Relaxed structures: Pa-3 CuS2(100) on F-43m BeS(110)

3 cells of CuS2(100) on 6 of BeS(110), with [010] along [1-1-2]; the film is strained by +3.4% and −2.5% in the plane and +0.2% along its normal. The learned potential PET-MAD placed the film on the substrate, for up to three pairs of terminations. DFT then relaxed up to 6 Å on each side of the interface, with the rest of the substrate held and the rest of the film rigid, and the same atoms of each slab alone.

The interface (66 Be, 24 Cu and 114 S atoms), relaxed in r2SCAN+rVV10:
204
Lattice="3.4399 4.8647 0 -13.7595 9.7294 0 0 0 43.2" pbc="T T F"
S -1.722 3.59 6.982
S 1.717 3.59 6.982
S -8.602 8.455 6.982
S -5.162 8.455 6.982
S -1.722 8.455 6.982
S -8.602 13.319 6.982
Be -3.442 4.526 7.474
Be -0.002 4.526 7.474
Be -10.322 9.39 7.474
Be -6.882 9.39 7.474
Be -3.442 9.39 7.474
Be -10.322 14.255 7.474
Be -1.718 2.434 8.733
Be 1.722 2.434 8.733
Be -8.598 7.299 8.733
Be -5.158 7.299 8.733
Be -1.718 7.299 8.733
Be -8.597 12.164 8.733
S 0.002 1.22 8.79
S -6.878 6.085 8.79
S -3.438 6.085 8.79
S 0.002 6.085 8.79
S -10.318 10.949 8.79
S -6.878 10.949 8.79
S -1.719 3.641 10.488
S 1.72 3.641 10.488
Be -3.439 4.861 10.519
Be 0.001 4.861 10.519
S -8.599 8.506 10.488
S -5.159 8.506 10.488
S -1.719 8.506 10.488
Be -10.319 9.726 10.519
Be -6.879 9.726 10.519
Be -3.439 9.726 10.519
S -8.599 13.371 10.488
Be -10.319 14.591 10.519
S 0 1.216 12.212
Be -1.72 2.432 12.212
Be 1.72 2.432 12.212
S -6.88 6.081 12.212
S -3.44 6.081 12.212
S 0 6.081 12.212
Be -8.6 7.297 12.212
Be -5.16 7.297 12.212
Be -1.72 7.297 12.212
S -10.32 10.946 12.212
S -6.88 10.946 12.212
Be -8.6 12.162 12.212
Be 0 0 13.932
S -5.16 3.649 13.932
S -1.72 3.648 13.932
S 1.72 3.649 13.932
Be -6.88 4.865 13.932
Be -3.44 4.865 13.932
Be 0 4.865 13.932
S -12.04 8.513 13.932
S -8.6 8.513 13.932
S -5.16 8.513 13.932
Be -10.32 9.729 13.932
Be -6.88 9.729 13.932
S 0 1.216 15.652
Be -1.72 2.432 15.652
Be 1.72 2.432 15.652
S -6.88 6.081 15.652
S -3.44 6.081 15.652
S 0 6.081 15.652
Be -8.6 7.297 15.652
Be -5.16 7.297 15.652
Be -1.72 7.297 15.652
S -10.32 10.946 15.652
S -6.88 10.946 15.652
Be -8.6 12.162 15.652
Be 0 0 17.372
S -5.16 3.648 17.372
S -1.72 3.648 17.372
S 1.72 3.649 17.372
Be -6.88 4.865 17.372
Be -3.44 4.865 17.372
Be 0 4.865 17.372
S -12.04 8.513 17.372
S -8.6 8.513 17.372
S -5.16 8.513 17.372
Be -10.32 9.729 17.372
Be -6.88 9.729 17.372
S 0 1.216 19.092
Be -1.72 2.432 19.092
Be 1.72 2.432 19.092
S -6.88 6.081 19.092
S -3.44 6.081 19.092
S 0 6.081 19.092
Be -8.6 7.297 19.092
Be -5.16 7.297 19.092
Be -1.72 7.297 19.092
S -10.32 10.946 19.092
S -6.88 10.946 19.092
Be -8.6 12.162 19.092
S 1.732 3.646 20.775
S -5.14 3.7 20.805
S -1.702 3.7 20.756
Be -6.867 4.893 20.832
Be -3.432 4.927 20.831
Be 0.019 4.888 20.769
S -8.628 8.454 20.821
S -5.152 8.528 20.834
Be -10.345 9.668 20.821
Be -6.907 9.684 20.824
S -8.622 13.307 20.822
Be -10.301 14.568 20.761
S 0.028 6.232 22.432
S 0.022 1.256 22.464
Be -1.68 2.502 22.455
S -3.401 6.208 22.542
Be -8.66 7.173 22.528
Be -8.657 12.005 22.535
Be -11.991 12.112 22.468
S -6.841 6.112 22.568
Be -5.133 7.381 22.622
Be -1.699 7.446 22.582
S -10.376 10.794 22.609
S -6.939 10.8 22.607
Be 0.059 4.724 23.71
Be -10.274 14.289 23.732
S 1.728 3.718 24.061
S -1.638 3.795 24.056
Be -3.345 4.934 24.164
Be -10.472 9.361 24.25
S -8.755 13.129 24.248
S -5.035 3.733 24.33
Be -6.76 4.906 24.278
S -8.726 8.24 24.269
Be -6.991 9.448 24.288
S -5.08 8.575 24.409
S -6.543 6.14 26.168
S -3.296 5.915 26.26
S -7.567 9.715 26.423
S -10.838 9.892 26.45
S -1.969 2.877 26.624
S 1.329 2.837 26.701
Cu -4.632 7.866 26.73
Cu -8.496 7.238 26.796
Cu -4.125 3.698 26.996
Cu -9.048 11.357 27.113
S -1.503 6.244 27.245
Cu -0.217 4.381 27.292
Cu -13.148 10.438 27.327
S -6.26 4.538 27.444
S -10.589 8.078 27.402
S -5.914 9.846 27.574
S -10.642 13 27.589
S -1.645 1.294 27.8
S -4.423 7.078 29.188
S -3.194 3.939 29.291
S -7.673 7.279 29.264
S -8.91 10.372 29.337
S -12.252 10.483 29.428
S 0.174 3.768 29.478
Cu -6.257 5.475 29.793
Cu -2.311 6.218 29.814
Cu -10.77 8.729 29.844
Cu -6.784 9.544 29.855
Cu -1.709 2.172 29.999
Cu -11.335 12.825 29.961
S -9.291 7 30.44
S -4.672 8.669 30.422
S -4.824 3.697 30.458
S -0.153 5.465 30.529
S -9.186 11.984 30.519
S -0.148 0.442 30.561
S 1.544 2.89 32.174
S -1.791 3.037 32.174
S -3.042 6.133 32.174
S -6.378 6.28 32.174
S -7.629 9.377 32.174
S -10.964 9.523 32.174
Cu -3.922 3.853 32.796
Cu 0.065 4.623 32.803
Cu -8.509 7.096 32.796
Cu -4.521 7.867 32.803
Cu -13.095 10.339 32.796
Cu -9.108 11.11 32.803
S -1.504 1.378 33.305
S -6.09 4.621 33.305
S -1.383 6.415 33.306
S -10.677 7.864 33.305
S -5.969 9.658 33.306
S -10.556 12.901 33.306
S 0.166 3.873 35.197
S -3.178 4.01 35.198
S -4.421 7.116 35.197
S -7.764 7.253 35.198
S -9.007 10.359 35.197
S -12.351 10.496 35.198
Cu -1.814 2.119 35.477
Cu -6.401 5.362 35.477
Cu -2.184 6.46 35.478
Cu -10.987 8.606 35.477
Cu -6.771 9.703 35.478
Cu -11.357 12.946 35.478
S -0.302 0.521 36.279
S -4.889 3.764 36.279
S -0.174 5.565 36.282
S -9.475 7.008 36.279
S -4.76 8.808 36.282
S -9.347 12.051 36.282

The strained slab of Pa-3 CuS2(100) alone (24 Cu and 48 S atoms), relaxed in r2SCAN+rVV10:
72
Lattice="3.4399 4.8647 0 -13.7595 9.7294 0 0 0 23.04" pbc="T T F"
S 1.409 2.936 6.593
S -1.881 3.147 6.593
S -3.178 6.179 6.593
S -6.468 6.391 6.593
S -7.764 9.422 6.593
S -11.054 9.634 6.593
Cu -3.918 4 7.348
Cu -0.074 4.57 7.348
Cu -8.504 7.244 7.348
Cu -4.661 7.814 7.348
Cu -13.091 10.486 7.348
Cu -9.247 11.057 7.348
S -1.563 1.442 7.673
S -6.15 4.686 7.673
S -1.463 6.447 7.671
S -10.736 7.929 7.673
S -6.05 9.69 7.671
S -10.636 12.933 7.671
S 0.21 3.822 9.548
S -3.115 3.985 9.547
S -4.376 7.065 9.548
S -7.701 7.228 9.547
S -8.963 10.308 9.548
S -12.288 10.471 9.547
Cu -1.654 2.212 10.069
Cu -6.24 5.455 10.069
Cu -2.217 6.279 10.069
Cu -10.827 8.698 10.069
Cu -6.803 9.523 10.069
Cu -11.39 12.766 10.069
S -0.178 0.461 10.687
S -4.765 3.704 10.687
S -0.076 5.471 10.688
S -9.351 6.948 10.687
S -4.662 8.714 10.688
S -9.249 11.957 10.688
S 1.542 2.893 12.36
S -1.793 3.04 12.36
S -3.044 6.136 12.36
S -6.38 6.283 12.36
S -7.631 9.379 12.36
S -10.966 9.526 12.36
Cu -3.924 3.856 12.981
Cu 0.063 4.626 12.988
Cu -8.511 7.099 12.981
Cu -4.523 7.87 12.988
Cu -13.097 10.342 12.981
Cu -9.11 11.113 12.988
S -1.506 1.381 13.49
S -6.092 4.624 13.49
S -1.385 6.418 13.491
S -10.679 7.867 13.49
S -5.971 9.661 13.491
S -10.558 12.904 13.491
S 0.164 3.876 15.382
S -3.18 4.013 15.383
S -4.423 7.119 15.382
S -7.766 7.256 15.383
S -9.009 10.362 15.382
S -12.353 10.499 15.383
Cu -1.816 2.122 15.662
Cu -6.403 5.365 15.662
Cu -2.186 6.463 15.663
Cu -10.989 8.609 15.662
Cu -6.773 9.706 15.663
Cu -11.359 12.949 15.663
S -0.304 0.524 16.464
S -4.891 3.767 16.464
S -0.176 5.568 16.467
S -9.477 7.01 16.464
S -4.762 8.811 16.467
S -9.349 12.054 16.467
